Relaxed structures from a DFT study of Fe on Si's site at the 30° Shockley partial in Si (Fd-3m)

They can include metastable forms and reference structures, such as a clean host or a free molecule. Learned potentials proposed many of the starting structures, and made any amorphous part.

The defect in the dipole's cell (FeSi575, charge +2, net moment 2 μB), relaxed in r2SCAN:
576
Lattice="20.5541 -18.8822 0.9265 19.5229 18.8822 -0.7957 0 0 15.3992" pbc="T T T"
Si 11.989 9.035 -0.317
Si 27.572 9.813 -0.271
Si 16.497 5.893 -0.151
Si 25.383 6.675 -0.165
Si 25.361 9.024 -0.183
Si 14.223 9.83 -0.215
Si 14.242 12.205 -0.208
Si 16.551 3.535 -0.079
Si 23.228 3.531 -0.056
Si 23.173 5.885 -0.118
Si 18.723 6.67 -0.121
Si 18.703 9.029 -0.143
Si 20.927 9.808 -0.138
Si 20.936 12.167 -0.115
Si 16.488 12.965 -0.134
Si 23.155 12.952 -0.141
Si 16.541 15.326 -0.069
Si 23.193 15.309 -0.076
Si 21.02 2.743 -0.035
Si 18.785 16.112 -0.04
Si 12.381 -0.408 0.143
Si 18.927 -0.394 0.089
Si 14.555 0.392 0.074
Si 21.138 0.388 0.074
Si 19.054 -2.75 0.188
Si 12.424 -2.777 0.266
Si 25.756 -2.75 0.279
Si 28.089 -6.661 0.417
Si 10.289 -6.035 0.432
Si 10.284 -3.726 0.433
Si 8.05 -6.733 0.548
Si 30.321 -5.84 0.518
Si 30.329 -3.452 0.473
Si 5.877 -2.771 0.661
Si 32.591 -2.704 0.813
Si 5.955 -0.39 0.835
Si 3.789 0.414 0.924
Si 39.508 -0.399 1.029
Si 37.299 0.402 1.059
Si 32.78 -0.355 1.218
Si 4.064 2.768 1.156
Si 6.331 3.533 1.238
Si 6.377 5.898 1.32
Si 33.102 3.609 1.422
Si 33.129 5.946 1.478
Si 8.626 6.65 1.522
Si 28.7 6.71 1.615
Si 28.689 9.05 1.631
Si 10.874 9.841 1.584
Si 9.186 -0.621 1.712
Si 10.949 2.697 1.681
Si 30.895 2.871 1.666
Si 13.134 5.884 1.683
Si 15.351 9.041 1.724
Si 24.252 9.803 1.75
Si 13.173 3.52 1.766
Si 26.537 3.555 1.82
Si 19.84 5.885 1.815
Si 26.5 5.905 1.755
Si 15.363 6.676 1.756
Si 22.059 6.666 1.807
Si 22.035 9.021 1.786
Si 17.584 9.815 1.775
Si 17.6 12.176 1.795
Si 24.252 12.153 1.769
Si 19.83 12.957 1.814
Si 17.68 2.748 1.871
Si 24.343 2.749 1.877
Si 19.898 3.528 1.879
Si 19.882 15.316 1.881
Si 22.107 16.11 1.866
Si 15.604 -0.396 2.047
Si 22.263 -0.398 2.008
Si 28.809 -0.381 2.016
Si 11.247 0.371 2.04
Si 17.813 0.394 2.014
Si 24.461 0.395 1.992
Si 17.95 -16.119 2.08
Si 20.177 -15.322 2.064
Si 20.235 -12.963 2.148
Si 20.18 -3.533 2.123
Si 15.729 -2.752 2.133
Si 22.398 -2.753 2.135
Si 15.818 -12.159 2.2
Si 22.466 -12.179 2.166
Si 15.822 -9.809 2.23
Si 22.485 -9.818 2.201
Si 18.038 -9.026 2.194
Si 24.718 -9.041 2.25
Si 18.016 -6.671 2.184
Si 24.708 -6.678 2.232
Si 13.572 -5.906 2.243
Si 20.234 -5.89 2.177
Si 13.528 -3.551 2.193
Si 26.901 -3.53 2.242
Si 11.388 -9.068 2.345
Si 26.939 -5.893 2.314
Si 9.17 -2.881 2.323
Si 29.123 -2.708 2.327
Si 30.876 0.612 2.275
Si 29.2 -9.85 2.408
Si 11.375 -6.729 2.368
Si 31.448 -6.659 2.471
Si 6.943 -5.957 2.491
Si 6.961 -3.617 2.538
Si 33.695 -5.9 2.647
Si 33.744 -3.536 2.715
Si 7.253 0.368 2.689
Si 36.008 -2.77 2.796
Si 2.71 -0.402 2.833
Si 0.515 0.403 2.872
Si 36.277 -0.414 2.999
Si 34.111 0.392 3.06
Si 7.476 2.708 3.148
Si 34.197 2.766 3.291
Si 32.028 6.72 3.422
Si 9.746 3.435 3.537
Si 9.751 5.827 3.48
Si 11.99 9.032 3.536
Si 29.791 3.72 3.554
Si 29.788 6.027 3.553
Si 11.986 6.651 3.582
Si 14.229 9.813 3.642
Si 27.582 9.813 3.583
Si 14.317 2.741 3.733
Si 27.653 2.773 3.74
Si 16.49 5.893 3.701
Si 23.179 5.888 3.734
Si 18.718 6.669 3.731
Si 25.39 6.682 3.685
Si 18.701 9.03 3.706
Si 25.366 9.032 3.668
Si 20.926 9.811 3.712
Si 14.253 12.179 3.656
Si 20.94 12.171 3.733
Si 16.493 12.954 3.724
Si 23.163 12.955 3.707
Si 21.025 2.746 3.817
Si 16.543 3.532 3.774
Si 23.233 3.533 3.797
Si 16.552 15.314 3.796
Si 23.211 15.314 3.769
Si 18.789 16.108 3.82
Si 18.958 -0.391 3.939
Si 21.163 0.392 3.931
Si 27.699 0.408 3.913
Si 21.272 -16.114 3.983
Si 16.879 -15.313 4.029
Si 23.514 -15.32 4.011
Si 19.061 -2.747 4.039
Si 12.23 -0.425 4.049
Si 25.529 -0.398 3.955
Si 14.446 0.39 3.956
Si 16.918 -12.956 4.107
Si 23.576 -12.96 4.094
Si 19.136 -12.171 4.082
Si 19.147 -9.812 4.116
Si 21.371 -9.032 4.122
Si 21.353 -6.673 4.111
Si 16.906 -5.89 4.11
Si 23.578 -5.897 4.142
Si 16.851 -3.535 4.059
Si 23.528 -3.539 4.082
Si 12.417 -2.772 4.124
Si 25.748 -2.746 4.129
Si 25.817 -12.186 4.162
Si 12.509 -9.831 4.244
Si 25.844 -9.818 4.188
Si 14.715 -9.027 4.164
Si 14.694 -6.677 4.157
Si 28.084 -9.039 4.306
Si 28.093 -6.66 4.262
Si 10.246 -5.913 4.289
Si 10.225 -3.552 4.296
Si 30.344 -3.451 4.304
Si 8.045 -6.723 4.402
Si 30.33 -5.839 4.359
Si 5.917 -2.794 4.505
Si 32.633 -2.737 4.635
Si 6.127 -0.429 4.625
Si 3.915 0.394 4.728
Si 30.942 0.609 4.733
Si 39.509 -0.406 4.922
Si 33.003 -0.406 4.964
Si 37.324 0.4 4.97
Si 4.08 2.757 4.996
Si 6.343 3.522 5.072
Si 33.138 3.617 5.238
Si 6.384 5.891 5.161
Si 33.144 5.953 5.32
Si 30.941 2.864 5.374
Si 8.63 6.648 5.367
Si 10.872 9.845 5.434
Si 10.921 2.683 5.547
Si 13.124 5.874 5.537
Si 28.697 6.731 5.512
Si 28.688 9.064 5.506
Si 13.157 3.505 5.621
Si 26.5 5.907 5.607
Si 15.357 6.667 5.612
Si 15.349 9.033 5.583
Si 22.034 9.022 5.636
Si 17.584 9.808 5.628
Si 24.25 9.804 5.601
Si 17.605 12.17 5.65
Si 24.246 12.152 5.625
Si 24.349 2.748 5.731
Si 17.683 2.751 5.718
Si 19.899 3.531 5.729
Si 26.545 3.554 5.66
Si 19.842 5.888 5.664
Si 22.06 6.667 5.656
Si 19.835 12.955 5.665
Si 19.891 15.314 5.733
Si 22.119 16.111 5.712
Si 29.01 -0.348 5.756
Si 17.836 0.397 5.844
Si 17.96 -16.114 5.938
Si 20.184 -15.315 5.921
Si 15.637 -0.395 5.858
Si 22.265 -0.397 5.886
Si 24.467 0.395 5.88
Si 20.239 -12.956 6.001
Si 15.83 -12.151 6.045
Si 22.468 -12.171 6.019
Si 18.042 -9.022 6.046
Si 18.018 -6.667 6.039
Si 20.236 -5.887 6.03
Si 13.535 -3.552 6.043
Si 20.181 -3.531 5.977
Si 15.735 -2.751 5.976
Si 22.399 -2.751 5.989
Si 11.092 0.352 5.988
Si 15.826 -9.802 6.08
Si 22.49 -9.81 6.051
Si 24.723 -9.031 6.101
Si 24.719 -6.666 6.081
Si 13.578 -5.905 6.087
Si 26.925 -3.509 6.082
Si 11.389 -9.063 6.173
Si 11.379 -6.727 6.171
Si 26.953 -5.877 6.158
Si 29.16 -2.686 6.157
Si 29.201 -9.852 6.256
Si 31.444 -6.654 6.322
Si 9.143 -2.872 6.302
Si 6.938 -5.965 6.354
Si 6.943 -3.625 6.422
Si 33.695 -5.91 6.5
Si 33.745 -3.549 6.565
Si 2.776 -0.402 6.643
Si 7.088 0.397 6.641
Si 36.002 -2.769 6.651
Si 0.581 0.402 6.704
Si 36.211 -0.407 6.878
Si 34.029 0.427 6.928
Si 9.14 -0.619 6.954
Si 7.446 2.727 7.018
Si 34.177 2.785 7.141
Si 9.743 5.834 7.334
Si 32.036 6.724 7.266
Si 9.73 3.445 7.394
Si 29.861 3.565 7.365
Si 29.837 5.916 7.388
Si 11.981 6.655 7.433
Si 11.988 9.036 7.386
Si 27.575 9.807 7.448
Si 25.383 6.679 7.534
Si 25.361 9.026 7.518
Si 14.226 9.82 7.498
Si 14.248 12.191 7.517
Si 14.329 2.74 7.58
Si 27.673 2.78 7.579
Si 16.549 3.536 7.623
Si 23.229 3.529 7.646
Si 16.495 5.894 7.552
Si 23.175 5.885 7.586
Si 18.721 6.671 7.581
Si 18.702 9.03 7.56
Si 20.926 9.81 7.564
Si 20.935 12.169 7.587
Si 16.493 12.956 7.574
Si 23.154 12.953 7.561
Si 16.553 15.316 7.647
Si 23.191 15.31 7.627
Si 27.9 0.443 7.712
Si 21.021 2.744 7.667
Si 18.794 16.11 7.669
Si 21.288 -16.112 7.831
Si 12.378 -0.409 7.844
Si 18.934 -0.391 7.802
Si 25.68 -0.387 7.781
Si 14.551 0.392 7.776
Si 21.148 0.39 7.795
Si 16.872 -15.313 7.881
Si 23.527 -15.321 7.854
Si 23.582 -12.96 7.94
Si 19.137 -12.169 7.933
Si 16.846 -3.531 7.912
Si 23.544 -3.527 7.929
Si 19.057 -2.747 7.892
Si 16.916 -12.955 7.958
Si 25.824 -12.19 8.007
Si 19.151 -9.81 7.967
Si 25.847 -9.82 8.035
Si 14.712 -9.029 8.015
Si 21.375 -9.027 7.973
Si 14.686 -6.678 8.011
Si 21.362 -6.667 7.96
Si 16.898 -5.887 7.962
Si 23.589 -5.888 7.991
Si 12.423 -2.777 7.968
Si 25.774 -2.741 7.974
Si 12.497 -9.814 8.093
Si 28.092 -6.658 8.11
Si 10.289 -6.035 8.135
Si 10.282 -3.726 8.134
Si 28.085 -9.039 8.154
Si 30.325 -5.83 8.212
Si 30.334 -3.437 8.157
Si 8.052 -6.738 8.259
Si 5.876 -2.771 8.363
Si 32.622 -2.751 8.482
Si 5.951 -0.39 8.539
Si 3.784 0.414 8.63
Si 32.966 -0.428 8.822
Si 39.551 -0.405 8.751
Si 37.358 0.398 8.798
Si 4.063 2.768 8.858
Si 6.331 3.534 8.938
Si 6.377 5.899 9.02
Si 33.136 3.617 9.107
Si 33.143 5.952 9.169
Si 8.625 6.652 9.222
Si 30.941 2.851 9.305
Si 28.723 6.672 9.341
Si 28.7 9.024 9.349
Si 10.872 9.85 9.284
Si 9.184 -0.621 9.412
Si 10.948 2.697 9.381
Si 13.132 5.885 9.383
Si 26.506 5.906 9.448
Si 15.35 9.038 9.435
Si 13.171 3.521 9.466
Si 26.543 3.559 9.495
Si 19.84 5.886 9.515
Si 15.362 6.674 9.461
Si 22.059 6.666 9.507
Si 22.035 9.021 9.487
Si 17.583 9.814 9.48
Si 24.252 9.802 9.451
Si 17.6 12.176 9.504
Si 24.252 12.152 9.47
Si 19.83 12.957 9.519
Si 17.679 2.748 9.571
Si 24.356 2.745 9.571
Si 19.898 3.529 9.58
Si 19.882 15.316 9.591
Si 22.107 16.111 9.572
Si 15.6 -0.397 9.748
Si 22.32 -0.393 9.716
Si 28.96 -0.355 9.73
Si 11.244 0.371 9.739
Si 17.807 0.394 9.716
Si 24.547 0.394 9.701
Si 31.099 0.578 9.731
Si 17.961 -16.116 9.786
Si 20.186 -15.318 9.768
Si 20.19 -3.528 9.824
Si 15.728 -2.753 9.834
Si 22.413 -2.748 9.836
Si 20.241 -12.959 9.851
Si 15.83 -12.154 9.898
Si 22.47 -12.175 9.868
Si 15.827 -9.805 9.929
Si 22.49 -9.813 9.901
Si 18.043 -9.022 9.895
Si 24.723 -9.034 9.95
Si 18.022 -6.667 9.885
Si 24.717 -6.67 9.931
Si 13.572 -5.907 9.945
Si 20.242 -5.885 9.878
Si 13.527 -3.552 9.895
Si 26.92 -3.52 9.934
Si 11.39 -9.071 10.05
Si 26.95 -5.885 10.01
Si 9.169 -2.881 10.024
Si 29.149 -2.702 10.034
Si 29.199 -9.846 10.108
Si 11.375 -6.731 10.071
Si 31.442 -6.647 10.174
Si 6.942 -5.957 10.196
Si 6.96 -3.617 10.24
Si 33.686 -5.881 10.361
Si 33.721 -3.508 10.436
Si 7.253 0.37 10.389
Si 36 -2.765 10.5
Si 2.713 -0.402 10.548
Si 0.518 0.402 10.599
Si 36.281 -0.415 10.717
Si 34.102 0.379 10.768
Si 7.476 2.71 10.848
Si 34.188 2.752 10.987
Si 32.033 6.698 11.121
Si 9.746 3.437 11.237
Si 9.751 5.829 11.18
Si 11.988 9.036 11.235
Si 29.837 3.577 11.268
Si 29.824 5.929 11.274
Si 11.985 6.654 11.281
Si 14.223 9.824 11.347
Si 27.585 9.803 11.286
Si 14.316 2.74 11.432
Si 27.639 2.797 11.425
Si 16.491 5.89 11.402
Si 23.182 5.885 11.43
Si 18.718 6.669 11.431
Si 25.393 6.676 11.382
Si 18.701 9.029 11.407
Si 25.368 9.026 11.366
Si 20.926 9.81 11.412
Si 14.241 12.197 11.365
Si 20.941 12.17 11.434
Si 16.484 12.963 11.428
Si 23.163 12.954 11.408
Si 21.029 2.745 11.513
Si 16.542 3.53 11.474
Si 23.239 3.529 11.491
Si 16.535 15.324 11.504
Si 23.214 15.313 11.471
Si 18.776 16.11 11.525
Si 18.964 -0.393 11.63
Si 21.172 0.39 11.617
Si 21.273 -16.113 11.69
Si 16.87 -15.316 11.73
Si 23.514 -15.319 11.714
Si 19.061 -2.749 11.736
Si 12.227 -0.426 11.748
Si 25.65 -0.4 11.672
Si 14.441 0.389 11.654
Si 27.849 0.466 11.656
Si 16.915 -12.961 11.809
Si 23.576 -12.959 11.796
Si 19.135 -12.171 11.783
Si 19.148 -9.812 11.817
Si 21.373 -9.028 11.823
Si 21.36 -6.668 11.811
Si 16.904 -5.894 11.81
Si 23.589 -5.889 11.843
Si 16.851 -3.539 11.758
Si 23.545 -3.529 11.782
Si 12.416 -2.773 11.824
Si 25.78 -2.749 11.834
Si 25.817 -12.185 11.863
Si 12.506 -9.847 11.945
Si 25.843 -9.817 11.888
Si 14.712 -9.038 11.865
Si 14.693 -6.685 11.858
Si 28.081 -9.039 12.007
Si 28.087 -6.66 11.964
Si 10.245 -5.915 11.99
Si 10.224 -3.553 11.996
Si 30.323 -3.454 12.02
Fe 30.446 0.615 12.021
Si 8.047 -6.73 12.104
Si 30.317 -5.839 12.067
Si 5.917 -2.79 12.205
Si 32.551 -2.628 12.312
Si 6.131 -0.427 12.327
Si 3.921 0.395 12.434
Si 32.642 -0.203 12.521
Si 39.477 -0.405 12.641
Si 37.279 0.403 12.699
Si 4.082 2.759 12.698
Si 6.345 3.524 12.772
Si 33.061 3.532 12.938
Si 6.385 5.892 12.861
Si 33.108 5.894 13.022
Si 30.891 2.608 13.148
Si 8.63 6.65 13.066
Si 10.872 9.848 13.134
Si 10.922 2.684 13.246
Si 13.124 5.874 13.235
Si 28.709 6.692 13.206
Si 28.695 9.037 13.199
Si 13.158 3.506 13.32
Si 26.5 5.902 13.307
Si 15.357 6.667 13.31
Si 15.349 9.032 13.279
Si 22.035 9.02 13.334
Si 17.583 9.81 13.327
Si 24.251 9.8 13.299
Si 24.248 12.149 13.323
Si 17.603 12.172 13.347
Si 17.684 2.749 13.415
Si 24.349 2.747 13.427
Si 19.901 3.529 13.425
Si 26.544 3.552 13.369
Si 19.843 5.886 13.361
Si 22.061 6.665 13.352
Si 19.833 12.955 13.364
Si 19.889 15.315 13.431
Si 22.117 16.111 13.411
Si 17.834 0.395 13.534
Si 17.945 -16.113 13.644
Si 20.174 -15.316 13.624
Si 15.635 -0.397 13.553
Si 22.272 -0.401 13.564
Si 24.479 0.392 13.554
Si 20.236 -12.957 13.703
Si 15.801 -12.188 13.747
Si 22.466 -12.169 13.72
Si 18.03 -9.038 13.745
Si 18.012 -6.679 13.737
Si 20.231 -5.894 13.729
Si 13.534 -3.556 13.742
Si 20.179 -3.536 13.674
Si 15.733 -2.753 13.674
Si 22.4 -2.755 13.685
Si 29.104 -0.261 13.653
Si 11.094 0.353 13.688
Si 15.811 -9.829 13.78
Si 22.491 -9.807 13.752
Si 24.726 -9.026 13.801
Si 24.724 -6.658 13.783
Si 13.576 -5.91 13.785
Si 26.942 -3.49 13.798
Si 11.389 -9.073 13.872
Si 11.379 -6.734 13.87
Si 26.962 -5.866 13.865
Si 29.183 -2.648 13.888
Si 29.2 -9.849 13.956
Si 31.438 -6.651 14.023
Si 6.937 -5.96 14.048
Si 9.145 -2.871 14.001
Si 6.944 -3.621 14.118
Si 33.669 -5.852 14.189
Si 33.691 -3.464 14.252
Si 35.963 -2.745 14.347
Si 2.772 -0.402 14.342
Si 7.094 0.399 14.34
Si 0.574 0.402 14.403
Si 36.042 -0.375 14.559
Si 33.786 0.442 14.602
Si 9.144 -0.618 14.655
Si 7.449 2.728 14.717
Si 34.134 2.776 14.854
Si 9.745 5.834 15.033
Si 32.023 6.701 14.967
Si 9.732 3.446 15.093
Si 29.845 3.514 15.088
Si 29.828 5.883 15.094
Si 11.983 6.654 15.132
Si 14.33 2.74 15.278
Si 27.645 2.771 15.3
Si 27.78 0.425 15.445
Si 21.285 -16.113 15.53
Si 25.592 -0.402 15.49
Si 16.84 -15.324 15.582
Si 23.524 -15.321 15.553
Si 23.581 -12.961 15.639
Si 19.124 -12.177 15.633
Si 16.843 -3.536 15.609
Si 23.531 -3.538 15.629
Si 16.901 -12.966 15.66
Si 25.823 -12.191 15.706
Si 19.143 -9.818 15.666
Si 25.845 -9.821 15.735
Si 14.705 -9.04 15.713
Si 21.368 -9.034 15.672
Si 14.682 -6.686 15.708
Si 21.354 -6.675 15.66
Si 16.894 -5.893 15.66
Si 23.581 -5.896 15.691
Si 12.491 -9.831 15.792
Si 28.083 -9.041 15.855
